Relaxed structures: P21/c MoO2(10-1) on P213 CoSi(110)

4 cells of MoO2(10-1) on 4 of CoSi(110), with [111] along [1-11]; the film is strained by +3.0% and −3.0% in the plane and +0.4% along its normal. The learned potential PET-MAD placed the film on the substrate, for up to three pairs of terminations. DFT then relaxed up to 6 Å on each side of the interface, with the rest of the substrate held and the rest of the film rigid, and the same atoms of each slab alone.

The interface (64 Co, 40 Mo, 80 O and 64 Si atoms), relaxed in r2SCAN+rVV10:
248
Lattice="4.3759 6.1884 0 -13.1276 6.1884 0 0 0 38.4" pbc="T T F"
Si -10.477 6.063 6.755
Si -6.101 6.063 6.755
Si -1.725 6.063 6.755
Si 2.651 6.063 6.755
Si -7.012 3.649 7.312
Si -2.636 3.649 7.312
Si 1.74 3.649 7.312
Co -8.267 5.526 7.328
Co -3.891 5.526 7.328
Co 0.485 5.526 7.328
Si -7.012 9.838 7.312
Co -8.267 11.714 7.328
Co -4.862 3.165 7.971
Co -0.487 3.165 7.971
Co -9.238 9.353 7.971
Co -4.862 9.353 7.971
Co -2.63 1.526 8.142
Co -11.382 7.715 8.142
Co -7.006 7.715 8.142
Co -2.63 7.715 8.142
Si -0.402 1.011 8.647
Si -9.153 7.2 8.647
Si -4.778 7.2 8.647
Si -0.402 7.2 8.647
Co -10.476 5.308 8.889
Co -6.1 5.308 8.889
Co -1.724 5.308 8.889
Co 2.652 5.308 8.889
Si -8.342 4.651 9.4
Si -3.966 4.651 9.4
Si 0.41 4.651 9.4
Si -8.342 10.839 9.4
Si -6.157 3.07 9.764
Si -1.781 3.07 9.764
Si -10.533 9.258 9.764
Si -6.157 9.258 9.764
Si -11.351 6.781 10.336
Si -6.975 6.781 10.336
Si -2.599 6.781 10.336
Si 1.777 6.781 10.336
Co -3.91 2.43 10.36
Co 0.465 2.43 10.36
Co -8.286 8.618 10.36
Co -3.91 8.618 10.36
Co -9.218 6.191 11.009
Co -4.842 6.191 11.009
Co -0.466 6.191 11.009
Co 3.909 6.191 11.009
Co -7.025 4.641 11.256
Co -2.649 4.641 11.256
Co 1.726 4.641 11.256
Co -7.025 10.829 11.256
Co -1.724 2.203 11.895
Si -4.786 4.063 11.883
Si -0.41 4.063 11.883
Co -10.476 8.391 11.895
Co -6.1 8.391 11.895
Co -1.724 8.391 11.895
Si -9.161 10.252 11.883
Si -4.786 10.252 11.883
Si 0.41 1.547 12.459
Si -8.342 7.736 12.459
Si -3.966 7.736 12.459
Si 0.41 7.736 12.459
Si -10.53 6.188 12.847
Si -6.154 6.188 12.847
Si -1.778 6.188 12.847
Si 2.598 6.188 12.847
Si -6.971 3.667 13.45
Co -8.28 5.543 13.42
Co -3.91 5.539 13.437
Co 0.45 5.535 13.44
Si -6.974 9.863 13.432
Co -8.291 11.735 13.407
Si -2.603 3.673 13.455
Si 1.77 3.666 13.451
Co -4.835 3.096 14.099
Co -0.465 3.09 14.084
Co -9.216 9.283 14.093
Co -4.818 9.284 14.074
Co -2.669 1.538 14.331
Co -7.03 7.744 14.334
Co -11.402 7.743 14.357
Co -2.649 7.736 14.353
Si -0.424 0.963 14.949
Co -10.445 5.311 14.924
Co 2.62 5.287 14.942
Co -6.115 5.304 14.958
Co -1.714 5.302 15.009
Si -0.426 7.145 14.994
Si -9.149 7.181 14.988
Si -4.776 7.161 14.977
Si -8.354 10.85 15.501
Si 0.4 4.623 15.585
Si -8.334 4.692 15.56
Si -3.97 4.688 15.577
Si -6.149 9.286 15.897
Si -6.172 3.116 15.978
Si -1.773 3.087 15.955
Si -10.51 9.248 16.031
Co -3.925 2.472 16.466
Co -3.898 8.637 16.525
Co 0.42 2.396 16.578
Si 1.73 6.675 16.578
Si -11.281 6.793 16.566
Si -6.974 6.796 16.567
Co -8.299 8.688 16.587
Si -2.6 6.721 16.7
Co 3.873 6.123 17.056
Co -4.882 6.242 17.1
Co -9.171 6.307 17.137
Co -6.998 10.851 17.236
Co -0.467 6.098 17.283
Co 1.687 4.534 17.382
Co -7.065 4.642 17.396
Co -2.664 4.561 17.41
Co -1.766 2.065 18
Co -6.094 8.536 17.998
Si -4.827 4.155 18.081
Si -9.047 10.375 18.1
Si -4.874 10.453 18.114
Co -1.917 8.471 18.189
Si -0.459 4.014 18.285
Si 0.241 7.816 18.417
Co -10.313 8.451 18.379
Si 0.404 1.219 18.487
Si -4.182 7.767 18.648
Si -7.936 7.456 18.826
O -8.262 10.566 19.622
O -3.07 1.914 19.671
O -9.502 4.762 19.721
O -7.234 6.213 19.821
O -10.682 9.615 19.832
O -0.312 3.386 19.875
O -4.063 6.713 19.93
O -1.579 7.592 19.858
Mo -5.522 5.206 20.544
Mo -6.598 9.6 20.473
Mo 1.183 2.121 20.644
Mo -1.239 1.545 20.698
Mo 0.023 6.619 20.683
Mo -7.879 4.597 20.849
Mo -2.373 6.118 20.841
Mo -8.986 9.097 20.773
O 1.895 6.152 21.449
O -3.676 4.592 21.455
O -10.211 7.621 21.542
O -4.764 9.163 21.495
O -6.3 3.742 21.634
O 0.251 0.693 21.675
O -0.862 5.279 21.815
O -7.409 8.372 21.767
O -6.612 11.047 21.925
O -0.028 7.961 22.045
O 1.115 3.357 22.13
O -5.523 6.428 22.05
O -1.635 2.713 22.162
O -9.297 10.43 22.2
O -8.177 5.761 22.271
O -2.697 7.319 22.277
Mo -3.449 3.277 22.968
Mo 2.053 4.845 23.006
Mo -10.052 6.306 22.997
Mo -4.558 7.9 23.002
Mo -8.028 11.775 23.124
Mo -0.36 4.073 23.218
Mo -6.943 7.16 23.218
Mo -1.467 8.71 23.177
O -2.203 4.58 24.012
O 3.304 6.155 24.003
O -8.765 7.666 24.029
O -3.281 9.244 23.985
O -4.86 3.975 24.157
O 0.623 5.522 24.19
O -11.439 7.045 24.162
O -5.95 8.598 24.193
O -3 2.011 24.417
O -9.576 5.08 24.422
O -4.098 6.653 24.437
O 2.467 3.579 24.451
O -0.171 2.702 24.607
O -6.723 5.792 24.611
O -1.251 7.364 24.599
O -7.813 10.433 24.569
Mo -1.466 1.266 25.436
Mo -8.03 4.361 25.436
Mo -2.56 5.908 25.436
Mo -9.124 9.002 25.436
Mo 1.573 2.235 25.607
Mo -4.991 5.329 25.607
Mo 0.479 6.876 25.607
Mo -6.085 9.971 25.607
O 0.275 0.823 26.482
O -6.289 3.917 26.482
O -0.819 5.465 26.482
O -7.383 8.559 26.482
O -3.473 4.623 26.657
O 1.997 6.17 26.657
O -10.037 7.717 26.657
O -4.567 9.264 26.657
O -1.609 2.641 26.853
O -8.173 5.735 26.853
O -2.703 7.282 26.853
O -9.267 10.376 26.853
O -4.267 2.018 27.026
O 1.202 3.565 27.026
O -10.831 5.112 27.026
O -5.361 6.66 27.026
Mo -0.613 4.067 27.866
Mo -7.176 7.161 27.866
Mo -1.707 8.708 27.866
Mo -8.271 11.802 27.866
Mo -3.018 3.347 28.012
Mo 2.452 4.894 28.012
Mo -9.582 6.441 28.012
Mo -4.112 7.988 28.012
O -4.848 3.84 28.938
O 0.622 5.387 28.938
O -11.412 6.934 28.938
O -5.942 8.481 28.938
O -2.019 4.758 29.073
O 3.451 6.305 29.073
O -8.583 7.853 29.073
O -3.113 9.4 29.073
O -0.183 2.82 29.349
O -6.746 5.914 29.349
O -1.277 7.461 29.349
O -7.84 10.555 29.349
O -2.878 2.034 29.555
O -9.442 5.128 29.555
O -3.972 6.675 29.555
O -10.536 9.769 29.555
Mo 1.431 2.049 30.254
Mo -5.133 5.143 30.254
Mo 0.337 6.69 30.254
Mo -6.227 9.785 30.254
Mo -1.117 1.411 30.428
Mo -7.681 4.505 30.428
Mo -2.211 6.052 30.428
Mo -8.775 9.146 30.428
O -3.537 4.994 31.331
O 1.933 6.541 31.331
O -10.101 8.088 31.331
O -4.631 9.635 31.331
O 0.243 1.723 31.715
O -6.321 4.818 31.715
O -0.851 6.365 31.715
O -7.415 9.459 31.715

The strained slab of P21/c MoO2(10-1) alone (40 Mo and 80 O atoms), relaxed in r2SCAN+rVV10:
120
Lattice="4.3759 6.1884 0 -13.1276 6.1884 0 0 0 25.6" pbc="T T F"
O -0.111 1.647 6.622
O -6.674 4.739 6.622
O -1.204 6.286 6.622
O -7.768 9.382 6.622
O -2.979 1.805 7.072
O -9.543 4.9 7.072
O -4.073 6.447 7.072
O -10.637 9.541 7.072
Mo 1.22 2.165 7.832
Mo -5.343 5.259 7.832
Mo 0.127 6.806 7.832
Mo -6.437 9.9 7.832
Mo -1.361 1.514 8.059
Mo -7.925 4.608 8.059
Mo -2.455 6.155 8.059
Mo -9.019 9.249 8.059
O -3.609 4.634 8.747
O 1.861 6.181 8.747
O -10.173 7.728 8.747
O -4.703 9.275 8.747
O 0.264 0.75 8.966
O -6.3 3.844 8.966
O -0.83 5.391 8.966
O -7.394 8.485 8.966
O 1.033 3.405 9.287
O -5.531 6.5 9.287
O -0.061 8.047 9.287
O -6.625 11.141 9.287
O -1.629 2.812 9.402
O -8.193 5.906 9.402
O -2.723 7.453 9.402
O -9.287 10.548 9.402
Mo -3.452 3.303 10.309
Mo 2.018 4.85 10.309
Mo -10.015 6.397 10.309
Mo -4.545 7.944 10.309
Mo -0.373 4.152 10.441
Mo -6.937 7.246 10.441
Mo -1.467 8.793 10.441
Mo -8.031 11.887 10.441
O -2.193 4.657 11.274
O 3.276 6.205 11.274
O -8.757 7.752 11.274
O -3.287 9.299 11.274
O -4.859 4.033 11.463
O 0.611 5.58 11.463
O -11.423 7.128 11.463
O -5.953 8.675 11.463
O -3.003 2.067 11.697
O 2.466 3.614 11.697
O -9.567 5.161 11.697
O -4.097 6.708 11.697
O -0.17 2.773 11.866
O -6.734 5.868 11.867
O -1.264 7.415 11.867
O -7.828 10.509 11.867
Mo -1.47 1.333 12.714
Mo -8.034 4.427 12.714
Mo -2.564 5.974 12.714
Mo -9.128 9.069 12.714
Mo 1.569 2.302 12.885
Mo -4.995 5.396 12.885
Mo 0.475 6.943 12.885
Mo -6.089 10.037 12.885
O 0.27 0.89 13.76
O -6.294 3.984 13.76
O -0.824 5.531 13.76
O -7.388 8.626 13.76
O -3.478 4.69 13.935
O 1.992 6.237 13.935
O -10.041 7.784 13.935
O -4.571 9.331 13.935
O -1.614 2.708 14.132
O -8.177 5.802 14.132
O -2.708 7.349 14.132
O -9.271 10.443 14.132
O -4.272 2.085 14.304
O 1.198 3.632 14.304
O -10.836 5.179 14.304
O -5.366 6.726 14.304
Mo -0.617 4.133 15.145
Mo -7.181 7.228 15.145
Mo -1.711 8.775 15.145
Mo -8.275 11.869 15.145
Mo -3.023 3.413 15.29
Mo 2.447 4.961 15.29
Mo -9.586 6.508 15.29
Mo -4.117 8.055 15.29
O -4.852 3.907 16.217
O 0.618 5.454 16.217
O -11.416 7.001 16.217
O -5.946 8.548 16.217
O -2.024 4.825 16.352
O 3.446 6.372 16.352
O -8.588 7.919 16.352
O -3.118 9.466 16.352
O -0.187 2.886 16.628
O -6.751 5.98 16.628
O -1.281 7.527 16.628
O -7.845 10.622 16.628
O -2.883 2.101 16.834
O -9.447 5.195 16.834
O -3.977 6.742 16.834
O -10.541 9.836 16.834
Mo 1.426 2.116 17.532
Mo -5.138 5.21 17.532
Mo 0.332 6.757 17.532
Mo -6.232 9.851 17.532
Mo -1.122 1.478 17.706
Mo -7.686 4.572 17.706
Mo -2.216 6.119 17.706
Mo -8.78 9.213 17.706
O -3.542 5.06 18.609
O 1.928 6.607 18.609
O -10.105 8.155 18.609
O -4.636 9.702 18.609
O 0.238 1.79 18.994
O -6.326 4.884 18.994
O -0.856 6.431 18.994
O -7.42 9.526 18.994
